Relaxed surfaces of Sr2TiO4 (I4/mmm)

Miller indices refer to the conventional cell with roughly a = 3.9 Å, c = 12.6 Å. A slab's termination, or an adsorbate's site, needn't be the most stable one. Unless it was free, the lattice is the bulk crystal's, which may come from another functional.

A (001) slab with Cl added as an adsorbate (ClO16Sr8Ti4, net moment 1 μB), relaxed in r2SCAN with the first 18 atoms held:
29
Lattice="3.8888 3.8888 0 -3.8888 3.8888 0 0 0 25.6651" pbc="T T F"
O 0 0 6.467
O 0 3.889 6.467
Sr -1.944 1.944 6.637
Sr 1.944 1.944 6.637
Ti 0 0 8.409
O 0 1.944 8.42
O -1.944 3.889 8.42
Ti 0 3.889 8.409
O 1.944 3.889 8.42
O 0 5.833 8.42
Sr -1.944 1.944 10.277
Sr 1.944 1.944 10.277
O 0 0 10.421
O 0 3.889 10.421
O -1.944 1.944 12.744
O 1.944 1.944 12.744
Sr 0 0 12.888
Sr 0 3.889 12.888
Ti 1.943 5.822 14.649
O -0.009 1.951 14.733
O 1.944 3.911 14.691
O 0.011 5.843 14.733
Ti -1.946 5.829 14.815
O -1.942 3.857 14.85
O 1.946 2.067 16.651
Sr 0.001 3.853 16.684
O 1.945 5.463 16.695
Sr -0.003 7.74 16.683
Cl -1.944 3.073 18.721
